Relaxed structures: Rh(111) on PbF2(110) (fluorite structure)

The metal film is strained to fit the substrate, and the learned potential PET-MAD placed it. DFT then relaxed the substrate's upper half and the film's two nearest planes, with the rest of the film rigid.

The substrate's slab alone (32 F and 16 Pb atoms), relaxed in r2SCAN+rVV10:
48
Lattice="4.1654 5.8907 0 -12.4961 5.8907 0 0 0 26.2922" pbc="T T F"
F -6.249 4.521 5.549
F -2.083 4.522 5.549
F 2.082 4.522 5.549
Pb -12.489 5.89 5.5
Pb -8.324 5.89 5.5
Pb -4.159 5.89 5.5
Pb 0.007 5.89 5.5
F -6.249 10.412 5.549
F -2.083 1.367 5.55
F -10.414 7.258 5.55
F -6.249 7.258 5.55
F -2.083 7.258 5.55
F 0 1.473 7.384
Pb -6.248 2.945 7.384
Pb -2.083 2.945 7.384
Pb 2.083 2.945 7.384
F -8.331 4.418 7.384
F -4.165 4.418 7.384
F 0 4.418 7.384
F -8.331 7.363 7.384
F -4.165 7.363 7.384
F 0 7.363 7.384
Pb -6.248 8.836 7.384
F -8.331 10.309 7.384
Pb 0.001 0.001 9.682
F -2.081 1.528 9.676
F -6.247 4.365 9.675
F -2.081 4.365 9.675
F 2.084 4.365 9.675
Pb -8.33 5.892 9.682
Pb -4.164 5.892 9.682
Pb 0.001 5.892 9.682
F -10.412 7.419 9.676
F -6.247 7.419 9.676
F -2.081 7.419 9.676
F -6.247 10.256 9.675
F 0.002 1.55 11.473
Pb -6.246 2.946 11.528
Pb -2.08 2.946 11.528
F -8.328 4.342 11.472
F -4.163 4.342 11.472
F 0.002 4.342 11.472
F -8.329 7.441 11.473
F -4.163 7.441 11.473
F 0.002 7.441 11.473
Pb -10.411 8.837 11.528
Pb -6.246 8.837 11.528
F -8.328 10.233 11.472

The strained film alone (64 Rh atoms), relaxed in r2SCAN+rVV10:
64
Lattice="4.1654 5.8907 0 -12.4961 5.8907 0 0 0 26.2922" pbc="T T F"
Rh 0.087 0.595 13.631
Rh -1.736 2.436 13.631
Rh 0.868 3.173 13.631
Rh -6.161 3.541 13.631
Rh -3.558 4.277 13.631
Rh -0.955 5.014 13.631
Rh -7.984 5.382 13.631
Rh 1.649 5.75 13.631
Rh -5.38 6.118 13.631
Rh -2.777 6.854 13.631
Rh -9.806 7.223 13.631
Rh -0.174 7.591 13.631
Rh -7.203 7.959 13.631
Rh -4.599 8.695 13.631
Rh -9.025 9.8 13.631
Rh -6.422 10.536 13.631
Rh -1.413 0.937 15.799
Rh -3.236 2.778 15.799
Rh -0.632 3.514 15.799
Rh -7.661 3.883 15.799
Rh 1.971 4.251 15.799
Rh -5.058 4.619 15.799
Rh -2.455 5.355 15.799
Rh -9.484 5.723 15.799
Rh 0.149 6.092 15.799
Rh -6.88 6.46 15.799
Rh -4.277 7.196 15.799
Rh -11.306 7.564 15.799
Rh -1.674 7.932 15.799
Rh -8.703 8.301 15.799
Rh -6.099 9.037 15.799
Rh -7.922 10.878 15.799
Rh -0.307 2.015 17.962
Rh -4.733 3.12 17.962
Rh -2.129 3.856 17.962
Rh 0.474 4.593 17.962
Rh -6.555 4.961 17.962
Rh 3.077 5.329 17.962
Rh -3.952 5.697 17.962
Rh -10.981 6.065 17.962
Rh -1.348 6.434 17.962
Rh -8.377 6.802 17.962
Rh 1.255 7.17 17.962
Rh -5.774 7.538 17.962
Rh -3.171 8.274 17.962
Rh -10.2 8.643 17.962
Rh -7.596 9.379 17.962
Rh -4.993 10.115 17.962
Rh 0.04 0.543 20.15
Rh -1.782 2.384 20.15
Rh 0.821 3.12 20.15
Rh -6.208 3.488 20.15
Rh -3.605 4.225 20.15
Rh -1.001 4.961 20.15
Rh -8.03 5.329 20.15
Rh 1.602 5.697 20.15
Rh -5.427 6.065 20.15
Rh -2.824 6.802 20.15
Rh -9.853 7.17 20.15
Rh -0.22 7.538 20.15
Rh -7.249 7.906 20.15
Rh -4.646 8.643 20.15
Rh -9.072 9.747 20.15
Rh -6.468 10.483 20.15
